Relaxed structures from a DFT study of interstitial Al in B4C (Cm)

They can include metastable forms and reference structures, such as a clean host or a free molecule. Learned potentials proposed many of the starting structures, and made any amorphous part.

A periodic cell (AlB96C24, charge +3), relaxed in DD-RSH-CAM:
121
Lattice="-4.8622 0 8.8409 -8.7521 -5.594 -0.0004 8.7521 -5.594 0.0004" pbc="T T T"
B 0.861 -9.749 0.512
B -3.513 -6.96 0.511
B 0.86 -7.035 0.512
B 5.198 -6.933 0.504
B -3.557 -4.257 0.505
B 0.903 -4.167 0.508
B 5.238 -4.229 0.511
B 0.901 -1.429 0.511
B -2.007 -9.293 1.328
B -2.004 -7.497 1.325
B -6.356 -6.482 1.334
B 2.367 -6.508 1.338
B -6.383 -4.688 1.333
B 2.399 -4.714 1.332
B -2.087 -3.725 1.289
B -2.084 -1.879 1.286
B -0.579 -10.262 1.427
B -4.947 -7.481 1.426
B 3.787 -7.482 1.435
B -0.583 -6.515 1.428
B -0.559 -4.719 1.42
B -4.969 -3.701 1.437
B 3.803 -3.702 1.428
B -0.561 -0.868 1.428
B 0.939 -9.749 2.266
B -7.745 -6.982 2.298
B -3.43 -6.97 2.258
B 0.935 -7.031 2.266
B 5.293 -6.952 2.278
B -3.463 -4.235 2.278
B 1.009 -4.205 2.298
B 5.319 -4.218 2.258
Al -0.564 -2.797 2.345
B -2.552 -8.392 2.777
B -6.924 -5.562 2.798
B 1.827 -5.626 2.797
B -2.605 -2.797 2.827
B -4.335 -8.39 2.896
B -8.733 -5.563 2.918
B 0.019 -5.621 2.916
B -4.382 -2.795 2.922
C 1.068 -8.39 3.094
C -3.304 -5.601 3.084
C 5.449 -5.587 3.086
C 1.118 -2.796 3.163
B -0.275 -8.39 3.584
B -4.646 -5.598 3.568
B 4.106 -5.589 3.568
C -1.62 -8.39 4.074
C -5.985 -5.582 4.079
C 2.767 -5.604 4.078
C -1.503 -2.795 4.117
B -6.675 -8.392 4.374
C -5.011 -8.391 4.402
B 1.933 -8.392 4.417
C -9.478 -5.581 4.384
B -2.454 -5.601 4.41
C -0.726 -5.608 4.384
B 6.298 -5.589 4.411
C -5.095 -2.798 4.402
B 0.095 -2.799 4.404
B -1.574 -9.747 4.933
B -1.575 -7.035 4.933
B 2.808 -6.96 4.944
B -5.913 -6.932 4.933
B 2.837 -4.256 4.933
B -5.946 -4.229 4.946
B -1.607 -4.166 4.945
B -1.607 -1.428 4.946
B -8.853 -6.49 5.711
B -0.059 -6.504 5.749
B -8.809 -4.69 5.745
B -0.1 -4.705 5.706
B -4.433 -9.302 5.764
B -7.39 -7.495 5.792
B -4.429 -7.487 5.763
B 1.364 -7.479 5.844
B -7.391 -3.701 5.848
B -4.445 -3.7 5.768
B 1.361 -3.685 5.794
B -4.442 -1.901 5.764
B -3.011 -10.279 5.851
B -3.013 -6.497 5.853
B -3.029 -4.687 5.853
B -3.031 -0.902 5.857
B -1.487 -9.763 6.684
B -5.871 -6.957 6.69
B -1.489 -7.016 6.683
B 2.878 -6.968 6.691
B -5.878 -4.216 6.692
B -1.508 -4.171 6.688
B 2.878 -4.231 6.688
B -1.51 -1.421 6.689
B -5.021 -8.392 7.21
B -9.367 -5.601 7.199
B -0.614 -5.584 7.198
B -4.999 -2.796 7.215
B -6.817 -8.389 7.312
B -11.163 -5.592 7.32
B -2.412 -5.592 7.319
B -6.798 -2.794 7.315
C -1.372 -8.389 7.508
C -5.743 -5.591 7.511
C 3.011 -5.595 7.512
C -1.358 -2.796 7.499
B -2.726 -8.39 7.969
B -7.091 -5.595 7.981
B 1.662 -5.594 7.982
B -2.705 -2.796 7.972
C -4.067 -8.391 8.491
C -8.432 -5.604 8.488
C 0.321 -5.585 8.488
C -4.043 -2.797 8.508
C -7.528 -8.392 8.799
B -0.515 -8.392 8.828
C -11.884 -5.591 8.809
B -4.86 -5.597 8.82
C -3.129 -5.6 8.809
B 3.89 -5.593 8.822
C -7.558 -2.799 8.783
B -0.501 -2.798 8.83

A periodic cell (AlB96C24, charge +2, net moment 1 μB), relaxed in DD-RSH-CAM:
121
Lattice="-4.8622 0 8.8409 -8.7521 -5.594 -0.0004 8.7521 -5.594 0.0004" pbc="T T T"
B 0.865 -9.749 0.518
B -3.51 -6.961 0.512
B 0.867 -7.033 0.517
B 5.188 -6.928 0.49
B -3.561 -4.26 0.488
B 0.899 -4.164 0.516
B 5.245 -4.229 0.512
B 0.903 -1.431 0.515
B -2.004 -9.29 1.334
B -2.004 -7.495 1.331
B -6.356 -6.49 1.341
B 2.366 -6.494 1.339
B -6.386 -4.696 1.336
B 2.396 -4.7 1.342
B -2.103 -3.722 1.281
B -2.104 -1.877 1.279
B -0.577 -10.265 1.43
B -4.944 -7.485 1.428
B 3.772 -7.48 1.415
B -0.578 -6.516 1.432
B -0.564 -4.724 1.423
B -4.98 -3.706 1.416
B 3.809 -3.702 1.431
B -0.562 -0.868 1.427
B 0.94 -9.755 2.271
B -7.75 -6.991 2.307
B -3.432 -6.969 2.262
B 0.941 -7.025 2.27
B 5.268 -6.949 2.263
B -3.483 -4.238 2.261
B 0.999 -4.195 2.311
B 5.322 -4.218 2.262
Al -0.587 -2.797 2.314
B -2.551 -8.39 2.782
B -6.923 -5.571 2.804
B 1.828 -5.615 2.805
B -2.654 -2.795 2.802
B -4.339 -8.391 2.906
B -8.731 -5.569 2.919
B 0.021 -5.619 2.921
B -4.41 -2.798 2.897
C 1.069 -8.39 3.093
C -3.308 -5.595 3.084
C 5.444 -5.592 3.085
C 1.073 -2.792 3.197
B -0.273 -8.389 3.585
B -4.645 -5.611 3.586
B 4.107 -5.575 3.587
C -1.617 -8.39 4.075
C -5.986 -5.588 4.088
C 2.766 -5.599 4.089
C -1.616 -2.796 4.055
B -0.077 -2.792 4.334
B -6.7 -8.392 4.418
C -5.03 -8.389 4.402
B 1.935 -8.392 4.417
C -9.464 -5.584 4.386
B -2.445 -5.596 4.409
C -0.712 -5.601 4.388
B 6.309 -5.594 4.408
C -5.097 -2.795 4.396
B -1.565 -9.751 4.935
B -1.563 -7.03 4.935
B 2.809 -6.957 4.946
B -5.941 -4.23 4.944
B -1.596 -4.154 4.934
B -1.593 -1.441 4.933
B -5.921 -6.94 4.959
B 2.831 -4.249 4.958
B -8.817 -6.522 5.721
B -8.809 -4.7 5.748
B -0.064 -4.67 5.721
B -4.408 -9.291 5.774
B -7.357 -7.486 5.84
B -4.406 -7.495 5.772
B 1.363 -7.478 5.844
B -0.057 -6.492 5.754
B -3.021 -4.688 5.846
B -7.389 -3.708 5.844
B -4.439 -3.698 5.764
B 1.392 -3.702 5.843
B -4.439 -1.9 5.761
B -3.02 -0.907 5.848
B -3.002 -10.28 5.85
B -3.002 -6.502 5.854
B -1.485 -9.77 6.679
B -5.84 -6.963 6.7
B -1.486 -7.012 6.679
B 2.881 -6.968 6.693
B -5.872 -4.219 6.69
B -1.506 -4.164 6.682
B 2.914 -4.225 6.699
B -1.506 -1.431 6.682
B -4.985 -8.391 7.217
B -9.365 -5.61 7.189
B -0.614 -5.58 7.19
B -5 -2.797 7.213
B -6.797 -8.393 7.32
B -11.158 -5.6 7.318
B -2.405 -5.589 7.32
B -6.801 -2.797 7.308
C -1.368 -8.392 7.488
C -5.727 -5.586 7.519
C 3.027 -5.6 7.52
C -1.36 -2.797 7.509
B -2.729 -8.39 7.923
B -7.084 -5.614 7.958
B 1.668 -5.573 7.957
B -2.705 -2.798 7.977
C -4.043 -8.391 8.508
C -8.425 -5.609 8.477
C 0.328 -5.58 8.479
C -4.046 -2.797 8.509
C -7.516 -8.391 8.805
B -0.522 -8.392 8.81
C -11.88 -5.592 8.814
B -4.857 -5.594 8.826
C -3.128 -5.593 8.815
C -7.562 -2.795 8.774
B -0.494 -2.799 8.831
B -4.857 -0.003 8.827

A periodic cell (AlB96C24, charge +1), relaxed in DD-RSH-CAM:
121
Lattice="-4.8622 0 8.8409 -8.7521 -5.594 -0.0004 8.7521 -5.594 0.0004" pbc="T T T"
B -4.376 -8.383 0.019
C -2.655 -8.381 0.003
B 0.015 -5.611 0.025
B 5.307 -6.93 0.422
B 0.882 -9.741 0.527
B 0.89 -7.036 0.544
B -3.518 -6.941 0.541
B -3.506 -4.222 0.469
B 0.874 -4.151 0.529
B 0.887 -1.424 0.523
B 5.239 -4.224 0.55
B -1.946 -1.877 1.24
B 3.843 -7.411 1.277
B 2.393 -6.461 1.345
B -6.37 -4.687 1.341
B -1.977 -3.699 1.283
B -0.571 -10.262 1.427
B -2.017 -9.293 1.372
B -4.954 -7.467 1.45
B -1.997 -7.489 1.361
B -6.374 -6.486 1.354
B -0.565 -4.694 1.431
B 2.378 -4.671 1.361
B -4.954 -3.666 1.361
B -0.548 -0.889 1.407
B -0.559 -6.512 1.455
B 3.796 -3.689 1.457
B 5.413 -6.881 2.134
B -3.428 -4.192 2.194
B 0.951 -9.754 2.278
B -3.438 -6.956 2.293
B 0.968 -7.016 2.29
B 0.932 -4.16 2.283
B 5.278 -4.241 2.321
B 0.934 -1.417 2.273
B -2.515 -2.739 2.654
B -4.362 -2.615 2.671
B -2.562 -8.392 2.811
B -6.95 -5.596 2.801
B 1.825 -5.566 2.817
B -4.364 -8.393 2.939
B -8.74 -5.589 2.892
B 0.03 -5.598 2.906
C 1.126 -8.39 3.116
C 5.338 -5.632 3.094
C -3.33 -5.52 3.137
C 1.034 -2.784 3.123
B -4.708 -5.733 3.54
B -0.222 -8.408 3.586
B -0.318 -2.818 3.58
B 3.976 -6.105 3.661
C -1.582 -8.404 4.072
C -6.019 -5.651 4.092
C 2.697 -5.479 4.13
C -1.678 -2.805 4.085
C -4.984 -2.09 4.07
Al -3.609 -3.57 4.333
B -6.835 -8.376 4.447
C -5.092 -8.39 4.417
C -9.477 -5.611 4.368
B -2.408 -5.636 4.447
C -0.692 -5.612 4.397
B 6.261 -5.615 4.389
B -6.637 -2.781 4.365
B -1.571 -9.778 4.914
B -1.535 -7.069 4.949
B 2.805 -4.184 4.944
B -1.567 -1.415 4.946
B -5.948 -6.979 4.972
B 2.684 -6.797 4.956
B -5.856 -4.345 5.026
B -1.516 -4.202 4.983
B -8.793 -4.712 5.708
B -4.392 -1.958 5.703
B -3.013 -10.286 5.838
B -4.435 -9.293 5.77
B -4.434 -7.504 5.783
B -8.805 -6.51 5.759
B -0.031 -6.518 5.764
B -0.018 -4.709 5.775
B -7.317 -3.742 5.794
B -7.383 -7.481 5.884
B 1.394 -7.513 5.856
B -2.982 -6.546 5.874
B 1.377 -3.69 5.878
B -3.004 -0.913 5.876
B -2.952 -4.78 5.988
B -4.473 -3.933 6.019
B -1.477 -9.779 6.656
B -5.865 -6.986 6.722
B -1.462 -7.04 6.693
B -1.444 -4.185 6.733
B 2.895 -4.221 6.699
B -5.84 -1.387 6.682
B -1.483 -1.427 6.693
B -5.918 -4.295 6.779
B -4.986 -8.398 7.23
B -9.359 -5.596 7.191
B -0.572 -5.605 7.214
B -4.985 -2.831 7.227
B -11.152 -5.588 7.321
B -6.765 -2.814 7.303
B -6.786 -8.397 7.357
B -2.355 -5.633 7.384
C -1.344 -8.415 7.474
C 3.065 -5.611 7.506
C -1.349 -2.799 7.529
C -5.75 -5.66 7.593
B -2.688 -8.409 7.972
B -7.09 -5.642 8.043
B 1.722 -5.546 7.963
B -2.694 -2.784 8.016
C -4.018 -8.383 8.507
C -8.445 -5.593 8.497
C 0.382 -5.548 8.472
C -4.038 -2.783 8.509
B -0.464 -8.379 8.765
B -13.59 -5.583 8.83
C -11.869 -5.585 8.817
C -3.124 -5.588 8.839
C -7.486 -2.797 8.756

A periodic cell (AlB96C24, net moment 1 μB), relaxed in DD-RSH-CAM:
121
Lattice="-4.8622 0 8.8409 -8.7521 -5.594 -0.0004 8.7521 -5.594 0.0004" pbc="T T T"
B -4.377 -8.384 0.017
C -2.652 -8.378 -0.001
B 0.014 -5.61 0.015
B 5.31 -6.933 0.419
B 0.88 -9.746 0.527
B 0.896 -7.034 0.54
B -3.513 -6.94 0.541
B -3.509 -4.224 0.476
B 0.878 -4.154 0.528
B 5.249 -4.222 0.54
B 0.89 -1.426 0.526
B -1.944 -1.882 1.239
B 3.845 -7.411 1.275
B 2.399 -6.461 1.343
B -6.371 -4.688 1.345
B -1.975 -3.703 1.284
B -0.573 -10.266 1.422
B -2.011 -9.286 1.365
B -4.95 -7.473 1.448
B -1.997 -7.481 1.364
B -6.369 -6.489 1.356
B -0.554 -6.512 1.448
B -0.562 -4.698 1.426
B 2.382 -4.674 1.361
B -4.952 -3.664 1.365
B -0.547 -0.893 1.404
B 3.805 -3.693 1.451
B 5.426 -6.878 2.129
B -3.434 -4.185 2.208
B 0.944 -9.759 2.276
B -3.442 -6.952 2.297
B 0.975 -7.02 2.288
B 0.936 -4.167 2.282
B 5.295 -4.233 2.308
B 0.936 -1.42 2.272
B -2.508 -2.738 2.648
B -4.371 -2.601 2.676
B -2.554 -8.387 2.808
B -6.953 -5.6 2.802
B 1.838 -5.57 2.822
B -4.36 -8.394 2.932
B -8.744 -5.592 2.892
B 0.034 -5.605 2.904
C 1.123 -8.397 3.103
C 5.369 -5.613 3.072
C -3.357 -5.523 3.142
C 1.036 -2.789 3.121
B -0.205 -8.415 3.629
B -4.733 -5.637 3.612
B -0.315 -2.821 3.574
B 4.026 -6.081 3.671
C -1.581 -8.406 4.078
C -6.057 -5.668 4.111
C 2.714 -5.492 4.136
C -1.67 -2.8 4.085
C -4.911 -2.002 4.053
C -5.091 -8.391 4.416
C -9.472 -5.607 4.378
B -2.422 -5.63 4.446
C -0.696 -5.612 4.394
B 6.267 -5.611 4.386
Al -3.604 -3.489 4.351
B -6.651 -2.817 4.366
B 1.919 -2.793 4.447
B -1.572 -9.78 4.924
B -1.546 -7.067 4.948
B 2.809 -4.195 4.942
B -1.562 -1.412 4.948
B -5.958 -6.988 4.973
B 2.661 -6.835 4.954
B -5.882 -4.303 4.988
B -1.518 -4.206 4.978
B -8.801 -4.718 5.741
B -4.384 -1.961 5.709
B -3.016 -10.29 5.841
B -4.435 -9.293 5.77
B -4.44 -7.503 5.783
B 1.374 -7.544 5.827
B -8.806 -6.511 5.771
B -0.032 -6.525 5.754
B -0.023 -4.714 5.771
B -7.359 -3.755 5.841
B -7.388 -7.495 5.886
B -2.986 -6.544 5.875
B 1.38 -3.702 5.876
B -3.003 -0.918 5.882
B -2.966 -4.775 5.992
B -4.451 -3.882 6.012
B -1.487 -9.785 6.666
B -5.872 -6.99 6.72
B -1.463 -7.042 6.689
B -5.913 -4.296 6.75
B -1.448 -4.19 6.727
B 2.897 -4.226 6.699
B -5.825 -1.396 6.662
B -1.486 -1.432 6.698
B -4.988 -8.4 7.23
B -9.37 -5.603 7.204
B -0.573 -5.61 7.21
B -11.156 -5.596 7.327
B -6.773 -2.844 7.308
B -5.017 -2.835 7.253
B -6.788 -8.403 7.355
B -2.356 -5.639 7.378
C -1.345 -8.417 7.477
C 3.071 -5.619 7.5
C -1.357 -2.807 7.53
C -5.747 -5.659 7.579
B 1.726 -5.563 7.943
B -2.687 -8.407 7.976
B -7.096 -5.602 8.001
B -2.71 -2.789 8.002
C -4.019 -8.386 8.506
C -8.441 -5.594 8.5
C 0.389 -5.552 8.463
C -4.047 -2.783 8.518
B -0.461 -8.381 8.767
B -13.592 -5.588 8.827
C -11.87 -5.589 8.822
C -3.123 -5.586 8.835
C -7.485 -2.808 8.757

A periodic cell (AlB96C24, charge -1), relaxed in DD-RSH-CAM:
121
Lattice="-4.8622 0 8.8409 -8.7521 -5.594 -0.0004 8.7521 -5.594 0.0004" pbc="T T T"
C -2.658 -8.401 0.014
C -7.048 -5.606 0.012
B 0.006 -5.601 0.025
B 8.714 -5.609 0.007
B 4.363 -2.803 0.037
B 3.953 -8.484 0.166
B 5.092 -6.977 0.435
B 5.218 -4.229 0.542
B 0.822 -9.777 0.57
B -3.528 -6.993 0.558
B 0.873 -7.047 0.561
B -3.647 -4.305 0.561
B 0.85 -4.164 0.551
B 0.867 -1.431 0.555
B -2.056 -3.848 1.344
B -1.919 -1.996 1.27
B -2.022 -9.307 1.369
B -2.012 -7.51 1.371
B -6.386 -6.505 1.393
B 2.364 -6.475 1.39
B -6.44 -4.735 1.424
B 2.357 -4.687 1.365
B -0.608 -10.31 1.466
B -4.961 -7.495 1.481
B 3.767 -7.465 1.517
B -0.564 -6.53 1.47
B -0.59 -4.74 1.485
B 3.788 -3.706 1.471
B -0.571 -0.943 1.505
B -5.083 -3.765 1.555
B -3.424 -1.411 2.221
B 0.906 -9.788 2.314
B -3.445 -6.991 2.307
B 0.949 -7.021 2.306
B -3.46 -4.274 2.297
B 0.93 -4.168 2.302
B 5.309 -4.234 2.294
B 0.944 -1.436 2.311
B -2.567 -2.835 2.734
B -2.571 -8.404 2.82
B -6.962 -5.612 2.846
B 1.813 -5.578 2.82
B -8.735 -5.61 2.94
B 0.032 -5.605 2.941
B -4.369 -2.848 2.907
B -4.365 -8.4 2.954
C 1.087 -8.402 3.124
C -3.307 -5.638 3.143
C 5.492 -5.636 3.087
C 1.087 -2.802 3.137
B 4.138 -5.57 3.506
B -0.283 -2.792 3.523
B -0.268 -8.383 3.565
B -4.652 -5.605 3.593
C -1.619 -2.796 4.048
C -1.601 -8.389 4.1
C -5.993 -5.588 4.117
C 2.811 -5.545 4.062
C -5.077 -8.367 4.446
C -9.44 -5.593 4.416
B -2.413 -5.598 4.431
C -0.686 -5.583 4.415
B -6.755 -2.773 4.402
C -5.034 -2.81 4.381
B -2.411 -0.009 4.406
B -6.801 -8.378 4.462
B -1.56 -9.756 4.948
B 2.907 -6.921 4.881
B -1.542 -4.149 4.935
B -1.532 -1.44 4.93
B -1.539 -7.021 4.958
B -5.934 -6.934 5.004
B -5.891 -4.238 4.969
B 2.832 -4.21 4.981
B -4.368 -3.701 5.749
B -4.34 -1.895 5.693
B -3.025 -10.295 5.838
B -4.433 -9.264 5.804
B -4.431 -7.457 5.826
B 1.482 -7.412 5.786
B -8.786 -6.499 5.786
B -0.019 -6.462 5.785
B -8.806 -4.708 5.796
B -2.969 -4.683 5.845
B -0.032 -4.675 5.778
B -7.29 -3.656 5.839
B -2.962 -0.912 5.823
B -7.37 -7.473 5.893
B -2.994 -6.481 5.869
B 1.389 -3.69 5.886
B 3.073 -6.852 6.594
B -5.862 -9.799 6.745
B -1.553 -9.806 6.686
B -1.49 -6.974 6.691
B -5.781 -4.191 6.739
B -1.475 -4.163 6.699
B -1.485 -1.437 6.691
B -5.9 -6.916 6.78
B -9.366 -5.634 7.237
B -0.58 -5.562 7.245
B -4.83 -2.76 7.157
B -4.975 -8.366 7.262
B -11.185 -5.615 7.338
B -2.4 -5.583 7.339
B -6.493 -2.6 7.264
B -6.788 -8.382 7.37
C -1.469 -8.383 7.424
C 2.991 -5.565 7.509
C -1.344 -2.794 7.529
C -5.825 -5.53 7.618
Al -8.352 -3.143 7.589
B 1.676 -6.032 8.137
B -2.663 -2.803 8.058
B -2.633 -8.482 8.247
B -7.102 -5.264 8.396
C -4.011 -2.793 8.534
C -7.14 -1.923 8.538
C -4.044 -8.414 8.564
C -8.508 -5.673 8.554
C 0.288 -5.534 8.559
C -3.136 -5.595 8.84

A periodic cell (AlB96C24, charge -2, net moment 1 μB), relaxed in DD-RSH-CAM:
121
Lattice="-4.8622 0 8.8409 -8.7521 -5.594 -0.0004 8.7521 -5.594 0.0004" pbc="T T T"
C -2.661 -8.406 0.02
C -7.05 -5.609 0.007
B -0.03 -5.591 0.018
B 8.714 -5.608 0.006
B 4.356 -2.817 0.047
B 3.93 -8.477 0.167
B 5.102 -6.989 0.429
B 0.84 -4.165 0.548
B 5.217 -4.239 0.543
B 0.826 -9.771 0.566
B -3.542 -7.009 0.563
B 0.867 -7.038 0.553
B -3.672 -4.363 0.61
B 0.866 -1.432 0.552
B -1.919 -2.003 1.264
B -2.024 -9.31 1.372
B -2.016 -7.513 1.373
B -6.387 -6.512 1.394
B 2.361 -6.47 1.392
B -6.437 -4.741 1.423
B 2.352 -4.69 1.364
B -2.063 -3.872 1.363
B -0.606 -10.309 1.464
B -4.965 -7.512 1.489
B 3.768 -7.455 1.512
B -0.572 -6.528 1.464
B -0.592 -4.738 1.492
B 3.786 -3.719 1.478
B -0.573 -0.944 1.504
B -5.074 -3.78 1.569
B -3.416 -1.413 2.214
B 0.909 -9.786 2.309
B -3.447 -7 2.312
B 0.943 -7.018 2.298
B -3.479 -4.282 2.32
B 0.93 -4.168 2.302
B 5.309 -4.243 2.297
B 0.941 -1.436 2.309
B -2.565 -2.844 2.728
B -2.571 -8.411 2.823
B -6.964 -5.613 2.843
B 1.811 -5.575 2.818
B -8.736 -5.61 2.937
B 0.033 -5.604 2.939
B -4.364 -2.832 2.903
B -4.366 -8.406 2.959
C 1.091 -8.398 3.116
C 5.499 -5.642 3.085
C 1.087 -2.801 3.14
C -3.306 -5.653 3.158
B 4.142 -5.574 3.496
B -0.287 -2.792 3.51
B -0.26 -8.382 3.568
B -4.651 -5.601 3.6
C -1.618 -2.798 4.046
C -1.594 -8.393 4.1
C -5.995 -5.585 4.113
C 2.816 -5.532 4.055
B 2.011 -8.358 4.39
C -9.441 -5.602 4.413
B -2.408 -5.603 4.437
C -0.683 -5.581 4.415
C -5.018 -2.784 4.366
B -2.411 -0.011 4.406
B -6.802 -8.374 4.467
C -5.078 -8.365 4.452
B -1.546 -9.763 4.95
B 2.916 -6.91 4.87
B -1.537 -4.15 4.934
B -1.532 -1.442 4.931
B -1.534 -7.024 4.962
B -5.937 -6.927 5.011
B -5.886 -4.225 4.957
B 2.834 -4.205 4.985
B -4.361 -3.691 5.731
B -4.335 -1.883 5.676
B -3.02 -10.288 5.839
B -4.432 -9.257 5.81
B -4.434 -7.447 5.834
B 1.486 -7.405 5.775
B -8.787 -6.499 5.795
B -0.012 -6.461 5.778
B -8.79 -4.715 5.791
B -2.964 -4.681 5.843
B -0.03 -4.675 5.779
B -7.276 -3.642 5.818
B -2.964 -0.906 5.819
B -7.37 -7.47 5.898
B -2.988 -6.483 5.875
B 1.391 -3.686 5.892
B 3.079 -6.844 6.582
B -1.54 -9.807 6.686
B -1.476 -6.984 6.693
B -5.757 -4.182 6.71
B -1.473 -4.166 6.7
B -1.491 -1.436 6.692
B -5.861 -9.791 6.752
B -5.913 -6.891 6.796
B -4.834 -2.75 7.142
B -0.577 -5.567 7.243
B -6.499 -2.584 7.228
B -4.968 -8.354 7.268
B -11.191 -5.613 7.33
B -9.381 -5.64 7.261
B -2.399 -5.588 7.339
B -6.785 -8.374 7.378
C -1.43 -8.39 7.419
C 2.989 -5.564 7.51
C -1.348 -2.798 7.533
C -5.861 -5.487 7.618
Al -8.306 -3.28 7.644
B 1.676 -6.053 8.134
B -2.671 -2.805 8.051
B -2.575 -8.471 8.302
B -7.208 -5.08 8.332
C -4.017 -2.792 8.528
C -7.143 -1.946 8.532
C -4.017 -8.408 8.557
C -8.548 -5.711 8.588
C 0.293 -5.543 8.556
C -3.148 -5.594 8.836

A periodic cell (AlB96C24, charge -3), relaxed in DD-RSH-CAM:
121
Lattice="-4.8622 0 8.8409 -8.7521 -5.594 -0.0004 8.7521 -5.594 0.0004" pbc="T T T"
C -2.661 -8.418 0.024
B -0.062 -5.58 0.023
B 8.719 -5.604 0.003
B 4.353 -2.833 0.054
B 3.831 -8.405 0.162
B 5.09 -6.988 0.434
B 0.838 -4.168 0.548
B 5.219 -4.248 0.546
B 0.871 -1.43 0.546
B 0.836 -9.761 0.558
B -3.54 -7.035 0.569
B 0.852 -7.03 0.555
B -3.596 -4.416 0.614
B -1.916 -2.01 1.264
B -2.019 -9.318 1.373
B -2.016 -7.52 1.378
B -6.381 -6.518 1.388
B 2.357 -6.466 1.41
B -6.414 -4.744 1.405
B 2.349 -4.693 1.369
B -2.044 -3.883 1.405
B -0.596 -10.31 1.462
B -4.963 -7.527 1.495
B 3.761 -7.437 1.527
B -0.579 -6.521 1.47
B -0.587 -4.728 1.511
B -5.013 -3.819 1.526
B 3.787 -3.731 1.484
B -0.567 -0.947 1.501
B -3.411 -1.418 2.213
B 0.926 -9.785 2.3
B -3.445 -7.013 2.317
B 0.939 -7.015 2.301
B -3.481 -4.286 2.33
B 5.313 -4.253 2.299
B 0.933 -4.167 2.304
B 0.948 -1.436 2.302
B -2.559 -2.857 2.735
B -2.567 -8.421 2.826
B -6.954 -5.613 2.833
B 1.807 -5.57 2.824
B -8.729 -5.615 2.931
B 0.035 -5.601 2.944
B -4.351 -2.825 2.898
B -4.364 -8.415 2.963
C 1.097 -8.399 3.114
C 5.5 -5.648 3.085
C 1.088 -2.797 3.138
C -3.304 -5.666 3.162
B 4.142 -5.596 3.498
B -0.292 -2.797 3.493
B -0.25 -8.391 3.578
B -4.648 -5.58 3.594
C -1.587 -8.399 4.101
C -5.993 -5.582 4.107
C 2.817 -5.528 4.057
C -1.612 -2.8 4.053
C -9.447 -5.614 4.401
B -2.406 -5.606 4.438
C -0.683 -5.581 4.417
B -6.727 -2.764 4.384
C -5.005 -2.769 4.357
B -2.409 -0.016 4.406
B -6.806 -8.371 4.469
C -5.081 -8.364 4.453
B 2.917 -6.909 4.867
B -1.536 -4.152 4.934
B -1.53 -1.441 4.929
B -1.524 -9.776 4.951
B -1.532 -7.026 4.961
B -5.941 -6.921 5.011
B -5.891 -4.219 4.953
B 2.836 -4.201 4.985
B -4.361 -3.689 5.721
B -4.333 -1.875 5.664
B -3.01 -10.284 5.842
B -4.429 -9.252 5.812
B -4.441 -7.442 5.835
B 1.487 -7.41 5.775
B -8.785 -6.49 5.794
B -0.011 -6.464 5.78
B -8.771 -4.713 5.806
B -2.965 -4.68 5.838
B -0.031 -4.677 5.78
B -7.274 -3.644 5.822
B -2.963 -0.906 5.812
B -7.375 -7.468 5.899
B -2.991 -6.482 5.874
B 1.39 -3.685 5.892
B 3.082 -6.847 6.579
B -1.48 -6.99 6.687
B -10.279 -4.219 6.686
B -5.747 -4.174 6.697
B -1.475 -4.169 6.699
B -1.492 -1.437 6.689
B -5.861 -9.789 6.752
B -5.926 -6.876 6.801
B -4.839 -2.746 7.137
B -0.581 -5.57 7.243
B -6.501 -2.59 7.217
B -4.975 -8.347 7.268
B -11.19 -5.617 7.323
B -9.384 -5.65 7.282
B -2.403 -5.59 7.339
B -6.787 -8.374 7.378
C -1.446 -8.394 7.401
C 2.988 -5.563 7.511
C -1.348 -2.804 7.536
C -5.893 -5.461 7.618
Al -8.331 -3.243 7.672
B -2.674 -2.805 8.045
B 1.677 -6.059 8.138
B -2.573 -8.404 8.346
B -7.296 -5.001 8.263
C -4.018 -2.793 8.524
C -7.143 -1.948 8.536
C -4.032 -8.393 8.552
C -8.56 -5.762 8.604
C 0.291 -5.548 8.555
C -11.909 -5.608 8.839
C -3.158 -5.597 8.839
